Relaxed structures from a DFT study of acetone adsorbed on Si(100)-(2×1), with one OH and one H on each dimer, and every OH on the same side of the row

They can include metastable forms and reference structures, such as a clean host or a free molecule. Learned potentials proposed many of the starting structures, and made any amorphous part.

A slab (C3H30O5Si56), relaxed in r2SCAN+rVV10 with the first 32 atoms held:
94
Lattice="10.8715 0 0 0 10.8715 0 0 0 32" pbc="T T F"
H 0.806 0.806 5.006
H 6.239 0.804 5
H 1.912 1.912 5.006
H 7.35 1.914 5
H 3.524 3.524 5.006
H 8.957 3.522 5
H 4.63 4.63 5.006
H 10.068 4.632 5
H 0.804 6.239 5
H 6.242 6.242 5.006
H 7.348 7.348 5.006
H 1.914 7.35 5
H 3.522 8.957 5
H 8.959 8.959 5.006
H 4.632 10.068 5
H 10.066 10.066 5.006
Si 0 0 5.928
Si 5.436 0 5.928
Si 2.718 2.718 5.928
Si 8.154 2.718 5.928
Si 0 5.436 5.928
Si 5.436 5.436 5.928
Si 2.718 8.154 5.928
Si 8.154 8.154 5.928
Si 4.077 1.359 7.287
Si 9.513 1.359 7.287
Si 1.359 4.077 7.287
Si 6.795 4.077 7.287
Si 4.077 6.795 7.287
Si 9.513 6.795 7.287
Si 1.359 9.513 7.287
Si 6.795 9.513 7.287
Si 8.133 0.024 8.644
Si 5.464 2.703 8.643
Si 10.848 2.739 8.644
Si 8.169 5.409 8.643
Si 2.697 5.461 8.644
Si 0.029 8.139 8.644
Si 5.411 8.175 8.644
Si 2.733 10.844 8.644
Si 1.347 1.348 9.922
Si 4.089 4.09 9.922
Si 6.782 6.785 9.923
Si 9.524 9.526 9.923
Si 6.801 1.366 10.078
Si 9.507 4.072 10.078
Si 1.367 6.804 10.081
Si 4.068 9.505 10.081
Si 2.749 2.688 11.203
Si 8.184 8.124 11.204
Si 10.862 0.011 11.28
Si 5.421 5.451 11.279
Si 8.161 2.712 11.495
Si 0.005 5.434 11.454
Si 2.722 8.15 11.506
Si 5.439 10.868 11.454
Si 1.456 3.993 12.639
Si 6.881 9.419 12.64
Si 4.018 1.414 12.719
Si 6.727 4.145 12.731
Si 9.46 6.857 12.719
Si 1.287 9.584 12.746
Si 9.574 1.301 12.799
Si 4.138 6.735 12.81
Si 2.219 0.512 13.943
Si 0.548 2.268 13.945
Si 4.926 3.217 13.926
Si 7.654 5.948 13.923
Si 10.359 8.657 13.946
Si 8.604 10.331 13.946
Si 3.182 4.899 13.958
Si 5.973 7.692 13.958
H 2.597 0.16 15.347
H 5.288 2.835 15.327
H 8.037 5.587 15.325
H 10.712 8.277 15.348
O 0.301 2.915 15.458
O 2.638 5.219 15.494
O 5.651 8.232 15.495
O 7.955 10.588 15.457
H 1.903 4.651 15.761
H 6.216 8.967 15.765
H 8.354 0.43 15.991
H 10.467 2.51 15.998
O 8.981 1.908 16.772
H 6.565 1.368 17.292
C 8.272 2.655 17.438
H 8.146 4.769 17.447
H 9.804 4.145 17.61
H 6.189 3.075 17.672
C 6.888 2.253 17.835
C 8.766 3.988 17.895
H 6.883 2.044 18.909
H 8.647 4.079 18.977

A slab (C3H30O5Si56), relaxed in r2SCAN+rVV10 with the first 32 atoms held:
94
Lattice="10.8715 0 0 0 10.8715 0 0 0 32" pbc="T T F"
H 0.806 0.806 5.006
H 6.239 0.804 5
H 1.912 1.912 5.006
H 7.35 1.914 5
H 3.524 3.524 5.006
H 8.957 3.522 5
H 4.63 4.63 5.006
H 10.068 4.632 5
H 0.804 6.239 5
H 6.242 6.242 5.006
H 7.348 7.348 5.006
H 1.914 7.35 5
H 3.522 8.957 5
H 8.959 8.959 5.006
H 4.632 10.068 5
H 10.066 10.066 5.006
Si 0 0 5.928
Si 5.436 0 5.928
Si 2.718 2.718 5.928
Si 8.154 2.718 5.928
Si 0 5.436 5.928
Si 5.436 5.436 5.928
Si 2.718 8.154 5.928
Si 8.154 8.154 5.928
Si 4.077 1.359 7.287
Si 9.513 1.359 7.287
Si 1.359 4.077 7.287
Si 6.795 4.077 7.287
Si 4.077 6.795 7.287
Si 9.513 6.795 7.287
Si 1.359 9.513 7.287
Si 6.795 9.513 7.287
Si 8.13 0.022 8.643
Si 5.449 2.692 8.644
Si 10.851 2.743 8.645
Si 8.185 5.418 8.642
Si 2.693 5.456 8.645
Si 0.018 8.123 8.642
Si 5.415 8.179 8.643
Si 2.743 10.86 8.644
Si 1.37 1.375 9.928
Si 4.059 4.064 9.928
Si 6.808 6.804 9.917
Si 9.504 9.501 9.917
Si 6.789 1.357 10.077
Si 9.522 4.085 10.083
Si 1.35 6.784 10.081
Si 4.082 9.523 10.076
Si 5.469 5.404 11.201
Si 0.028 10.841 11.203
Si 2.7 2.733 11.294
Si 8.149 8.16 11.27
Si 2.718 8.153 11.448
Si 5.438 0.003 11.492
Si 8.158 2.716 11.455
Si 0.01 5.425 11.511
Si 9.597 1.264 12.64
Si 4.16 6.702 12.63
Si 4.008 1.43 12.745
Si 6.734 4.133 12.721
Si 9.447 6.866 12.742
Si 1.304 9.572 12.716
Si 1.407 4.004 12.833
Si 6.856 9.454 12.776
Si 2.217 0.489 13.944
Si 4.94 3.226 13.949
Si 3.261 4.973 13.947
Si 7.639 5.939 13.931
Si 5.896 7.616 13.915
Si 10.373 8.673 13.933
Si 8.679 10.405 13.943
Si 0.446 2.139 13.975
H 2.576 0.099 15.341
H 7.965 5.581 15.346
H 10.75 8.331 15.34
H 5.319 2.876 15.351
O 5.25 7.882 15.44
O 8.301 0.047 15.477
O 10.649 2.309 15.475
O 2.951 5.576 15.473
H 3.558 6.287 15.722
H 8.884 0.749 15.797
H 0.433 5.941 15.875
H 5.763 8.433 16.038
H 0.344 2.696 16.195
H 10.124 4.666 16.252
C 10.826 5.376 16.681
O 1.26 3.486 17.319
H 10.307 6.104 17.308
C 1.042 4.682 17.442
H 2.042 6.501 17.972
C 1.847 5.514 18.392
H 2.775 5.008 18.647
H 1.257 5.662 19.302

A slab (C3H30O5Si56), relaxed in r2SCAN+rVV10 with the first 32 atoms held:
94
Lattice="10.8715 0 0 0 10.8715 0 0 0 32" pbc="T T F"
H 0.806 0.806 5.006
H 6.239 0.804 5
H 1.912 1.912 5.006
H 7.35 1.914 5
H 3.524 3.524 5.006
H 8.957 3.522 5
H 4.63 4.63 5.006
H 10.068 4.632 5
H 0.804 6.239 5
H 6.242 6.242 5.006
H 7.348 7.348 5.006
H 1.914 7.35 5
H 3.522 8.957 5
H 8.959 8.959 5.006
H 4.632 10.068 5
H 10.066 10.066 5.006
Si 0 0 5.928
Si 5.436 0 5.928
Si 2.718 2.718 5.928
Si 8.154 2.718 5.928
Si 0 5.436 5.928
Si 5.436 5.436 5.928
Si 2.718 8.154 5.928
Si 8.154 8.154 5.928
Si 4.077 1.359 7.287
Si 9.513 1.359 7.287
Si 1.359 4.077 7.287
Si 6.795 4.077 7.287
Si 4.077 6.795 7.287
Si 9.513 6.795 7.287
Si 1.359 9.513 7.287
Si 6.795 9.513 7.287
Si 8.133 0.025 8.644
Si 5.461 2.706 8.644
Si 10.848 2.739 8.643
Si 8.167 5.41 8.644
Si 2.697 5.461 8.645
Si 0.031 8.136 8.642
Si 5.412 8.174 8.645
Si 2.735 10.841 8.642
Si 1.351 1.347 9.918
Si 4.088 4.093 9.928
Si 6.778 6.782 9.927
Si 9.526 9.522 9.917
Si 6.8 1.369 10.076
Si 9.506 4.074 10.077
Si 1.368 6.803 10.083
Si 4.069 9.502 10.081
Si 2.746 2.687 11.204
Si 8.188 8.122 11.201
Si 10.867 0.005 11.27
Si 5.419 5.451 11.294
Si 5.437 -0.001 11.449
Si 8.155 2.72 11.493
Si 0.004 5.434 11.455
Si 2.728 8.143 11.51
Si 1.442 3.981 12.64
Si 6.879 9.419 12.629
Si 4.022 1.419 12.717
Si 6.726 4.147 12.746
Si 9.452 6.85 12.722
Si 1.294 9.583 12.742
Si 9.574 1.299 12.776
Si 4.125 6.722 12.833
Si 2.219 0.518 13.933
Si 0.525 2.25 13.943
Si 4.934 3.208 13.945
Si 7.658 5.944 13.949
Si 5.981 7.691 13.948
Si 10.359 8.655 13.932
Si 8.615 10.332 13.916
Si 3.162 4.859 13.974
H 2.594 0.175 15.34
H 5.293 2.818 15.343
H 10.69 8.296 15.346
H 8.039 5.592 15.351
O 7.967 10.596 15.44
O 0.146 2.764 15.476
O 2.493 5.035 15.473
O 5.673 8.298 15.474
H 6.28 9.011 15.717
H 0.729 3.467 15.796
H 8.48 0.275 16.039
H 3.179 8.711 15.978
H 3.067 5.411 16.192
H 2.01 7.41 16.303
C 2.718 8.098 16.759
O 4.015 6.173 17.306
H 2.207 8.787 17.435
C 3.819 7.369 17.465
H 4.837 9.169 18.037
C 4.667 8.16 18.413
H 5.608 7.649 18.596
H 4.123 8.254 19.358

A slab (C3H30O5Si56), relaxed in r2SCAN+rVV10 with the first 32 atoms held:
94
Lattice="10.8715 0 0 0 10.8715 0 0 0 32" pbc="T T F"
H 0.806 0.806 5.006
H 6.239 0.804 5
H 1.912 1.912 5.006
H 7.35 1.914 5
H 3.524 3.524 5.006
H 8.957 3.522 5
H 4.63 4.63 5.006
H 10.068 4.632 5
H 0.804 6.239 5
H 6.242 6.242 5.006
H 7.348 7.348 5.006
H 1.914 7.35 5
H 3.522 8.957 5
H 8.959 8.959 5.006
H 4.632 10.068 5
H 10.066 10.066 5.006
Si 0 0 5.928
Si 5.436 0 5.928
Si 2.718 2.718 5.928
Si 8.154 2.718 5.928
Si 0 5.436 5.928
Si 5.436 5.436 5.928
Si 2.718 8.154 5.928
Si 8.154 8.154 5.928
Si 4.077 1.359 7.287
Si 9.513 1.359 7.287
Si 1.359 4.077 7.287
Si 6.795 4.077 7.287
Si 4.077 6.795 7.287
Si 9.513 6.795 7.287
Si 1.359 9.513 7.287
Si 6.795 9.513 7.287
Si 8.136 0.022 8.644
Si 5.457 2.698 8.644
Si 10.848 2.74 8.645
Si 8.174 5.414 8.643
Si 2.696 5.458 8.643
Si 0.024 8.134 8.644
Si 5.41 8.178 8.643
Si 2.738 10.85 8.645
Si 1.355 1.357 9.925
Si 4.076 4.078 9.925
Si 6.788 6.794 9.918
Si 9.521 9.518 9.928
Si 6.798 1.36 10.074
Si 9.511 4.077 10.078
Si 1.363 6.796 10.077
Si 4.073 9.512 10.08
Si 2.723 2.707 11.241
Si 5.441 5.43 11.248
Si 8.162 8.143 11.229
Si 0.015 10.867 11.263
Si 8.153 2.717 11.477
Si 0.004 5.436 11.468
Si 2.72 8.149 11.483
Si 5.443 10.87 11.466
Si 9.578 1.292 12.733
Si 4.026 1.426 12.721
Si 1.423 4 12.714
Si 6.727 4.142 12.732
Si 4.147 6.72 12.735
Si 9.444 6.857 12.714
Si 6.867 9.433 12.705
Si 1.307 9.575 12.752
Si 0.504 2.209 13.944
Si 4.933 3.221 13.944
Si 3.206 4.922 13.946
Si 7.657 5.937 13.934
Si 5.946 7.65 13.946
Si 10.357 8.65 13.927
Si 8.644 10.361 13.938
Si 2.249 0.514 13.952
H 5.299 2.853 15.345
H 8.029 5.577 15.337
H 10.679 8.258 15.332
O 2.76 0.203 15.492
O 0.035 2.597 15.499
O 2.655 5.298 15.476
O 5.476 8.058 15.49
O 8.108 10.723 15.476
H 2.341 8.474 15.719
H 0.543 3.301 15.915
H 5.961 8.789 15.889
H 8.613 0.518 15.952
H 3.21 5.892 15.99
H 0.873 10.459 16.109
C 1.913 10.45 16.476
C 2.365 9.017 16.667
H 3.39 8.997 17.04
H 1.715 8.5 17.376
H 1.649 1.416 17.565
C 1.994 0.398 17.747
H 3.027 0.435 18.097
H 1.375 10.825 18.529

A slab (C3H30O5Si56), relaxed in r2SCAN+rVV10 with the first 32 atoms held:
94
Lattice="10.8715 0 0 0 10.8715 0 0 0 32" pbc="T T F"
H 0.806 0.806 5.006
H 6.239 0.804 5
H 1.912 1.912 5.006
H 7.35 1.914 5
H 3.524 3.524 5.006
H 8.957 3.522 5
H 4.63 4.63 5.006
H 10.068 4.632 5
H 0.804 6.239 5
H 6.242 6.242 5.006
H 7.348 7.348 5.006
H 1.914 7.35 5
H 3.522 8.957 5
H 8.959 8.959 5.006
H 4.632 10.068 5
H 10.066 10.066 5.006
Si 0 0 5.928
Si 5.436 0 5.928
Si 2.718 2.718 5.928
Si 8.154 2.718 5.928
Si 0 5.436 5.928
Si 5.436 5.436 5.928
Si 2.718 8.154 5.928
Si 8.154 8.154 5.928
Si 4.077 1.359 7.287
Si 9.513 1.359 7.287
Si 1.359 4.077 7.287
Si 6.795 4.077 7.287
Si 4.077 6.795 7.287
Si 9.513 6.795 7.287
Si 1.359 9.513 7.287
Si 6.795 9.513 7.287
Si 8.134 0.021 8.642
Si 5.453 2.698 8.645
Si 10.85 2.739 8.644
Si 8.174 5.415 8.642
Si 2.698 5.456 8.644
Si 0.026 8.132 8.643
Si 5.41 8.179 8.643
Si 2.738 10.851 8.646
Si 1.358 1.36 9.928
Si 4.07 4.075 9.933
Si 6.79 6.795 9.919
Si 9.519 9.515 9.921
Si 6.789 1.353 10.07
Si 9.514 4.079 10.075
Si 1.37 6.799 10.077
Si 4.074 9.513 10.082
Si 5.44 5.432 11.247
Si 8.164 8.144 11.23
Si 2.719 2.705 11.26
Si 0.014 10.861 11.251
Si 8.148 2.711 11.457
Si 0.013 5.438 11.463
Si 2.725 8.153 11.489
Si 5.434 10.869 11.478
Si 9.564 1.284 12.706
Si 4.009 1.412 12.748
Si 1.419 4.01 12.73
Si 6.729 4.13 12.715
Si 4.155 6.722 12.745
Si 9.46 6.86 12.707
Si 6.865 9.428 12.712
Si 1.304 9.579 12.751
Si 0.45 2.23 13.937
Si 4.935 3.223 13.938
Si 7.688 5.906 13.911
Si 5.987 7.611 13.941
Si 10.358 8.657 13.931
Si 8.642 10.363 13.935
Si 2.174 0.544 13.968
Si 3.211 4.927 13.954
H 4.067 9.907 15.184
H 5.317 2.882 15.341
H 8.047 5.554 15.318
H 10.683 8.278 15.339
O 10.772 2.569 15.471
O 2.694 5.315 15.489
O 5.589 7.965 15.524
O 8.11 10.739 15.47
O 2.46 0.291 15.574
H 2.168 8.483 15.814
H 8.662 0.488 15.959
H 3.245 5.936 15.975
H 6.21 8.551 15.97
C 3.445 10.215 16.036
H 0.537 2.981 16.064
H 4.825 0.894 16.619
C 2.729 9.001 16.595
H 3.453 8.306 17.023
C 4.316 0.037 17.061
H 2.027 9.31 17.372
H 5.07 10.222 17.451
H 3.704 0.385 17.896

A slab (C3H30O5Si56), relaxed in r2SCAN+rVV10 with the first 32 atoms held:
94
Lattice="10.8715 0 0 0 10.8715 0 0 0 32" pbc="T T F"
H 0.806 0.806 5.006
H 6.239 0.804 5
H 1.912 1.912 5.006
H 7.35 1.914 5
H 3.524 3.524 5.006
H 8.957 3.522 5
H 4.63 4.63 5.006
H 10.068 4.632 5
H 0.804 6.239 5
H 6.242 6.242 5.006
H 7.348 7.348 5.006
H 1.914 7.35 5
H 3.522 8.957 5
H 8.959 8.959 5.006
H 4.632 10.068 5
H 10.066 10.066 5.006
Si 0 0 5.928
Si 5.436 0 5.928
Si 2.718 2.718 5.928
Si 8.154 2.718 5.928
Si 0 5.436 5.928
Si 5.436 5.436 5.928
Si 2.718 8.154 5.928
Si 8.154 8.154 5.928
Si 4.077 1.359 7.287
Si 9.513 1.359 7.287
Si 1.359 4.077 7.287
Si 6.795 4.077 7.287
Si 4.077 6.795 7.287
Si 9.513 6.795 7.287
Si 1.359 9.513 7.287
Si 6.795 9.513 7.287
Si 8.13 0.025 8.643
Si 5.456 2.697 8.644
Si 10.85 2.74 8.643
Si 8.175 5.414 8.644
Si 2.696 5.459 8.644
Si 0.021 8.132 8.643
Si 5.415 8.172 8.644
Si 2.74 10.852 8.644
Si 1.359 1.362 9.925
Si 4.075 4.077 9.924
Si 6.792 6.788 9.928
Si 9.509 9.514 9.919
Si 6.795 1.362 10.08
Si 9.514 4.077 10.077
Si 1.359 6.797 10.078
Si 4.079 9.513 10.073
Si 2.721 2.717 11.248
Si 8.158 8.148 11.239
Si 0.009 10.86 11.239
Si 5.444 5.414 11.254
Si 8.159 2.719 11.476
Si 0.003 5.434 11.474
Si 2.721 8.158 11.471
Si 5.44 10.866 11.472
Si 9.584 1.279 12.714
Si 4.009 1.414 12.72
Si 1.426 4.01 12.733
Si 6.734 4.128 12.75
Si 4.143 6.721 12.712
Si 9.452 6.866 12.718
Si 6.864 9.437 12.726
Si 1.297 9.58 12.73
Si 2.216 0.505 13.943
Si 0.491 2.207 13.943
Si 3.224 4.935 13.942
Si 7.66 5.948 13.929
Si 5.928 7.641 13.94
Si 10.373 8.655 13.935
Si 8.656 10.362 13.946
Si 4.922 3.19 13.95
H 2.581 0.137 15.344
H 8.046 5.615 15.334
H 10.735 8.285 15.338
O 10.808 2.579 15.473
O 5.235 2.672 15.486
O 2.751 5.331 15.495
O 5.396 8.006 15.478
O 8.156 10.748 15.487
H 8.648 0.582 15.919
H 7.828 3.058 15.869
H 3.232 6.062 15.896
H 0.492 3.171 15.989
H 5.908 8.669 15.953
H 5.849 4.557 16.113
C 5.811 3.523 16.493
C 7.221 3.044 16.777
H 7.183 2.022 17.16
H 7.704 3.683 17.519
H 3.911 3.819 17.459
C 4.914 3.477 17.713
H 4.851 2.452 18.085
H 5.313 4.112 18.507

A slab (H24O4Si56), relaxed in r2SCAN+rVV10 with the first 32 atoms held:
84
Lattice="10.8715 0 0 0 10.8715 0 0 0 28" pbc="T T F"
H 0.806 0.806 5.006
H 6.239 0.804 5
H 1.912 1.912 5.006
H 7.35 1.914 5
H 3.524 3.524 5.006
H 8.957 3.522 5
H 4.63 4.63 5.006
H 10.068 4.632 5
H 0.804 6.239 5
H 6.242 6.242 5.006
H 7.348 7.348 5.006
H 1.914 7.35 5
H 3.522 8.957 5
H 8.959 8.959 5.006
H 4.632 10.068 5
H 10.066 10.066 5.006
Si 0 0 5.928
Si 5.436 0 5.928
Si 2.718 2.718 5.928
Si 8.154 2.718 5.928
Si 0 5.436 5.928
Si 5.436 5.436 5.928
Si 2.718 8.154 5.928
Si 8.154 8.154 5.928
Si 4.077 1.359 7.287
Si 9.513 1.359 7.287
Si 1.359 4.077 7.287
Si 6.795 4.077 7.287
Si 4.077 6.795 7.287
Si 9.513 6.795 7.287
Si 1.359 9.513 7.287
Si 6.795 9.513 7.287
Si 8.133 0.025 8.644
Si 5.463 2.702 8.643
Si 10.847 2.739 8.644
Si 8.17 5.409 8.643
Si 2.697 5.46 8.644
Si 0.027 8.138 8.644
Si 5.412 8.175 8.644
Si 2.734 10.845 8.644
Si 1.349 1.35 9.923
Si 4.087 4.088 9.922
Si 6.784 6.785 9.922
Si 9.522 9.524 9.923
Si 6.802 1.367 10.079
Si 9.505 4.07 10.079
Si 1.365 6.8 10.079
Si 4.072 9.508 10.079
Si 2.746 2.692 11.21
Si 8.18 8.126 11.21
Si 10.863 0.009 11.275
Si 5.428 5.444 11.274
Si 5.44 0 11.456
Si 8.157 2.715 11.501
Si 0 5.432 11.456
Si 2.727 8.146 11.495
Si 4.025 1.424 12.722
Si 1.453 3.999 12.651
Si 6.723 4.149 12.742
Si 9.448 6.847 12.722
Si 6.873 9.419 12.651
Si 1.294 9.578 12.733
Si 9.574 1.298 12.796
Si 4.142 6.73 12.791
Si 2.231 0.499 13.932
Si 0.56 2.247 13.93
Si 4.927 3.221 13.948
Si 7.651 5.945 13.948
Si 10.373 8.641 13.932
Si 8.625 10.311 13.93
Si 3.187 4.911 13.96
Si 5.961 7.685 13.96
H 2.587 0.153 15.343
H 5.288 2.836 15.345
H 8.037 5.584 15.345
H 10.719 8.284 15.343
O 0.332 2.891 15.463
O 2.651 5.291 15.481
O 5.581 8.221 15.481
O 7.983 10.539 15.464
H 1.937 4.725 15.797
H 6.147 8.935 15.797
H 0.133 2.275 16.172
H 8.6 10.728 16.174
